Relaxed crystal structures

NiPd2F9 (P321), relaxed in r2SCAN+U:
{"group": "P321", "cell": {"a": 4.987, "c": 7.141}, "sites": [["Ni", "1a", 0, 0, 0], ["Pd", "2d", "1/3", "2/3", 0.3354], ["F", "3f", 0.6423, 0, 0.5], ["F", "6g", 0.041, 0.3317, 0.1762]]}

K3NiF6 (C2/m), relaxed in r2SCAN+U:
{"group": "C2/m", "cell": {"a": 10.31, "b": 5.774, "c": 6.205, "beta": 121.41}, "sites": [["K", "2a", 0, 0, 0], ["K", "4i", 0.2374, 0, 0.7354], ["Ni", "2d", 0, 0.5, 0.5], ["F", "4i", 0.2867, 0, 0.2008], ["F", "8j", 0.0512, 0.2782, 0.3498]]}

K3NiF6 (C2/m), relaxed in r2SCAN+U:
{"group": "C2/m", "cell": {"a": 10.356, "b": 5.917, "c": 6.241, "beta": 122.81}, "sites": [["K", "2a", 0, 0, 0], ["K", "4i", 0.2405, 0, 0.735], ["Ni", "2d", 0, 0.5, 0.5], ["F", "4i", 0.2899, 0, 0.1992], ["F", "8j", 0.0542, 0.2761, 0.3486]]}

CdNi2F9 (P1), relaxed in r2SCAN+U:
{"group": "P1", "cell": {"a": 4.769, "b": 4.822, "c": 7.052, "alpha": 90.04, "beta": 90.48, "gamma": 118.7}, "sites": [["Cd", "1a", 0, 0, 0], ["Ni", "1a", 0.316, 0.6501, 0.6439], ["Ni", "1a", 0.6627, 0.3385, 0.3477], ["F", "1a", 0.0226, 0.656, 0.7899], ["F", "1a", 0.3161, 0.3487, 0.7893], ["F", "1a", 0.3301, 0.964, 0.503], ["F", "1a", 0.3586, 0.3368, 0.2018], ["F", "1a", 0.6123, 0.9374, 0.7929], ["F", "1a", 0.6315, 0.641, 0.5006], ["F", "1a", 0.6675, 0.0418, 0.1987], ["F", "1a", 0.9764, 0.6471, 0.1888], ["F", "1a", 0.9953, 0.3459, 0.4992]]}

CdNi2F9 (P3), relaxed in r2SCAN+U:
{"group": "P3", "cell": {"a": 4.873, "c": 7.073}, "sites": [["Cd", "1a", 0, 0, 0], ["Ni", "1b", "1/3", "2/3", 0.3446], ["Ni", "1c", "2/3", "1/3", 0.6489], ["F", "3d", 0.0249, 0.3532, 0.1992], ["F", "3d", 0.367, 0.3505, 0.5074], ["F", "3d", 0.3696, 0.0423, 0.7951]]}

ZnNi2F9 (P1), relaxed in r2SCAN+U:
{"group": "P1", "cell": {"a": 4.723, "b": 4.768, "c": 6.766, "alpha": 89.5, "beta": 89.17, "gamma": 60.99}, "sites": [["Zn", "1a", 0, 0, 0], ["Ni", "1a", 0.3181, 0.3522, 0.3473], ["Ni", "1a", 0.6618, 0.662, 0.663], ["F", "1a", 0.034, 0.3244, 0.1957], ["F", "1a", 0.2923, 0.6734, 0.1964], ["F", "1a", 0.3427, 0.0314, 0.497], ["F", "1a", 0.3431, 0.6806, 0.8154], ["F", "1a", 0.6278, 0.3682, 0.4999], ["F", "1a", 0.6325, 0.0719, 0.1931], ["F", "1a", 0.6925, 0.9434, 0.8209], ["F", "1a", 0.9707, 0.3235, 0.8215], ["F", "1a", 0.9943, 0.651, 0.5011]]}

MgNi2F9 (P1), relaxed in r2SCAN+U:
{"group": "P1", "cell": {"a": 4.73, "b": 4.764, "c": 6.742, "alpha": 89.9, "beta": 89.1, "gamma": 61.18}, "sites": [["Mg", "1a", 0, 0, 0], ["Ni", "1a", 0.3406, 0.3348, 0.3352], ["Ni", "1a", 0.6804, 0.6473, 0.6521], ["F", "1a", 0.0041, 0.3491, 0.4986], ["F", "1a", 0.0424, 0.6684, 0.1754], ["F", "1a", 0.31, 0.0538, 0.1785], ["F", "1a", 0.3657, 0.9282, 0.806], ["F", "1a", 0.3724, 0.6294, 0.499], ["F", "1a", 0.6569, 0.9658, 0.5019], ["F", "1a", 0.6653, 0.3094, 0.1847], ["F", "1a", 0.705, 0.3295, 0.8029], ["F", "1a", 0.9617, 0.6776, 0.8042]]}

BeNi2F9 (P1), relaxed in r2SCAN+U:
{"group": "P1", "cell": {"a": 4.809, "b": 4.848, "c": 6.679, "alpha": 104.66, "beta": 84.68, "gamma": 120.3}, "sites": [["Ni", "1a", 0, 0, 0], ["Ni", "1a", 0.3401, 0.7868, 0.332], ["Be", "1a", 0.6524, 0.2416, 0.7531], ["F", "1a", 0.0458, 0.4185, 0.161], ["F", "1a", 0.669, 0.768, 0.1706], ["F", "1a", 0.3187, 0.0337, 0.1699], ["F", "1a", 0.9373, 0.5933, 0.8314], ["F", "1a", 0.3381, 0.2337, 0.839], ["F", "1a", 0.703, 0.9943, 0.8322], ["F", "1a", 0.6321, 0.1555, 0.5062], ["F", "1a", 0.0336, 0.8074, 0.4753], ["F", "1a", 0.364, 0.5561, 0.4796]]}

BeNi2F9 (P1), relaxed in r2SCAN+U:
{"group": "P1", "cell": {"a": 4.706, "b": 4.847, "c": 6.632, "alpha": 103.41, "beta": 84.79, "gamma": 120.51}, "sites": [["Ni", "1a", 0, 0, 0], ["Ni", "1a", 0.3354, 0.7876, 0.3306], ["Be", "1a", 0.6595, 0.2416, 0.752], ["F", "1a", 0.0418, 0.4258, 0.1618], ["F", "1a", 0.6741, 0.7666, 0.1641], ["F", "1a", 0.3208, 0.0445, 0.1662], ["F", "1a", 0.9394, 0.5856, 0.8283], ["F", "1a", 0.3261, 0.2258, 0.8364], ["F", "1a", 0.6984, 0.9818, 0.8337], ["F", "1a", 0.6336, 0.1531, 0.5052], ["F", "1a", 0.0229, 0.8028, 0.4754], ["F", "1a", 0.3639, 0.5547, 0.4778]]}

BeNi2F9 (P1), relaxed in r2SCAN+U:
{"group": "P1", "cell": {"a": 4.671, "b": 4.722, "c": 6.671, "alpha": 83.21, "beta": 85.3, "gamma": 120.42}, "sites": [["Ni", "1a", 0, 0, 0], ["Ni", "1a", 0.2265, 0.5588, 0.3345], ["Be", "1a", 0.3979, 0.7392, 0.7506], ["F", "1a", 0.9664, 0.3028, 0.1673], ["F", "1a", 0.6116, 0.6314, 0.1727], ["F", "1a", 0.2741, 0.9356, 0.1745], ["F", "1a", 0.3589, 0.3946, 0.836], ["F", "1a", 0.7012, 0.0179, 0.8319], ["F", "1a", 0.0786, 0.7423, 0.8291], ["F", "1a", 0.4766, 0.8107, 0.5069], ["F", "1a", 0.8734, 0.493, 0.4822], ["F", "1a", 0.1909, 0.2138, 0.4786]]}

BeNi2F9 (P1), relaxed in r2SCAN+U:
{"group": "P1", "cell": {"a": 4.771, "b": 4.889, "c": 6.422, "alpha": 80.67, "beta": 98.48, "gamma": 119.77}, "sites": [["Ni", "1a", 0, 0, 0], ["Ni", "1a", 0.3924, 0.6169, 0.336], ["Be", "1a", 0.8177, 0.4328, 0.6734], ["F", "1a", 0.0657, 0.3057, 0.1878], ["F", "1a", 0.6738, 0.664, 0.1569], ["F", "1a", 0.322, 0.9138, 0.174], ["F", "1a", 0.9367, 0.6946, 0.8163], ["F", "1a", 0.7258, 0.1166, 0.8155], ["F", "1a", 0.31, 0.2987, 0.8619], ["F", "1a", 0.1052, 0.5632, 0.5128], ["F", "1a", 0.4991, 0.3447, 0.504], ["F", "1a", 0.6986, 0.911, 0.4752]]}
